Relaxed crystal structures

Ba5Hf2W2O15 (P-3m1), relaxed in r2SCAN:
{"group": "P-3m1", "cell": {"a": 5.815, "c": 11.759}, "sites": [["Ba", "1a", 0, 0, 0], ["Ba", "2d", "1/3", "2/3", 0.2079], ["Ba", "2d", "1/3", "2/3", 0.5775], ["W", "2c", 0, 0, 0.3134], ["Hf", "2d", "1/3", "2/3", 0.8968], ["O", "3e", 0.5, 0, 0], ["O", "6i", 0.1581, 0.8419, 0.3895], ["O", "6i", 0.1603, 0.8397, 0.7966]]}

Ba2Sc2O4(CO3) (P-3m1), relaxed in r2SCAN:
{"group": "P-3m1", "cell": {"a": 6.341, "c": 10.18}, "sites": [["Sc", "1a", 0, 0, 0], ["Sc", "3e", 0.5, 0, 0], ["O", "2d", "1/3", "2/3", 0.092], ["O", "6i", 0.8353, 0.1647, 0.1133], ["Ba", "2c", 0, 0, 0.3081], ["Ba", "2d", "1/3", "2/3", 0.6901], ["C", "2d", "1/3", "2/3", 0.3884], ["O", "6i", 0.2166, 0.7834, 0.3931]]}

K2Ba3Ta2W2O15 (P-3m1), relaxed in r2SCAN:
{"group": "P-3m1", "cell": {"a": 5.758, "c": 11.922}, "sites": [["Ba", "1a", 0, 0, 0], ["Ba", "2d", "1/3", "2/3", 0.2092], ["K", "2d", "1/3", "2/3", 0.5596], ["W", "2c", 0, 0, 0.3117], ["Ta", "2d", "1/3", "2/3", 0.8956], ["O", "3e", 0.5, 0, 0], ["O", "6i", 0.1583, 0.8417, 0.3784], ["O", "6i", 0.1659, 0.8341, 0.8115]]}

Ba5Pt2W2O15 (P321), no spin, relaxed in r2SCAN:
{"group": "P321", "cell": {"a": 5.738, "c": 11.637}, "sites": [["Ba", "1a", 0, 0, 0], ["Ba", "2d", "1/3", "2/3", 0.198], ["Ba", "2d", "1/3", "2/3", 0.5829], ["W", "2c", 0, 0, 0.3098], ["Pt", "2d", "1/3", "2/3", 0.8987], ["O", "3e", 0.4513, 0, 0], ["O", "6g", 0.1633, 0.8478, 0.3884], ["O", "6g", 0.1561, 0.8261, 0.7993]]}

K2Ba3Ta2W2O15 (P-3m1), relaxed in r2SCAN:
{"group": "P-3m1", "cell": {"a": 5.706, "c": 11.609}, "sites": [["Ba", "1a", 0, 0, 0], ["K", "2d", "1/3", "2/3", 0.2054], ["Ba", "2d", "1/3", "2/3", 0.5794], ["W", "2c", 0, 0, 0.3114], ["Ta", "2d", "1/3", "2/3", 0.896], ["O", "3e", 0.5, 0, 0], ["O", "6i", 0.1585, 0.8415, 0.3874], ["O", "6i", 0.1666, 0.8334, 0.8037]]}

KLi2Ba4Ru2H15 (P-3m1), relaxed in r2SCAN:
{"group": "P-3m1", "cell": {"a": 5.501, "c": 11.884}, "sites": [["K", "1a", 0, 0, 0], ["Ba", "2d", "1/3", "2/3", 0.1909], ["Ba", "2d", "1/3", "2/3", 0.5922], ["Ru", "2c", 0, 0, 0.2984], ["Li", "2d", "1/3", "2/3", 0.9175], ["H", "3e", 0.5, 0, 0], ["H", "6i", 0.1505, 0.8495, 0.3813], ["H", "6i", 0.1513, 0.8487, 0.785]]}

KLi2Ba4Fe2H15 (P-3m1), relaxed in r2SCAN:
{"group": "P-3m1", "cell": {"a": 5.412, "c": 11.704}, "sites": [["K", "1a", 0, 0, 0], ["Ba", "2d", "1/3", "2/3", 0.1939], ["Ba", "2d", "1/3", "2/3", 0.5932], ["Fe", "2c", 0, 0, 0.2992], ["Li", "2d", "1/3", "2/3", 0.9162], ["H", "3e", 0.5, 0, 0], ["H", "6i", 0.1456, 0.8544, 0.379], ["H", "6i", 0.1467, 0.8533, 0.7812]]}

Rb2Ba3Ta2W2O15 (P-3m1), relaxed in r2SCAN:
{"group": "P-3m1", "cell": {"a": 5.777, "c": 12.222}, "sites": [["Ba", "1a", 0, 0, 0], ["Ba", "2d", "1/3", "2/3", 0.2042], ["Rb", "2d", "1/3", "2/3", 0.5619], ["W", "2c", 0, 0, 0.3029], ["Ta", "2d", "1/3", "2/3", 0.8983], ["O", "3e", 0.5, 0, 0], ["O", "6i", 0.1576, 0.8424, 0.3685], ["O", "6i", 0.166, 0.834, 0.8167]]}

Rb2Ba3Ta2W2O15 (P-3m1), relaxed in r2SCAN:
{"group": "P-3m1", "cell": {"a": 5.75, "c": 11.627}, "sites": [["Ba", "1a", 0, 0, 0], ["Rb", "2d", "1/3", "2/3", 0.2048], ["Ba", "2d", "1/3", "2/3", 0.58], ["W", "2c", 0, 0, 0.3124], ["Ta", "2d", "1/3", "2/3", 0.896], ["O", "3e", 0.5, 0, 0], ["O", "6i", 0.1566, 0.8434, 0.3891], ["O", "6i", 0.1673, 0.8327, 0.8033]]}
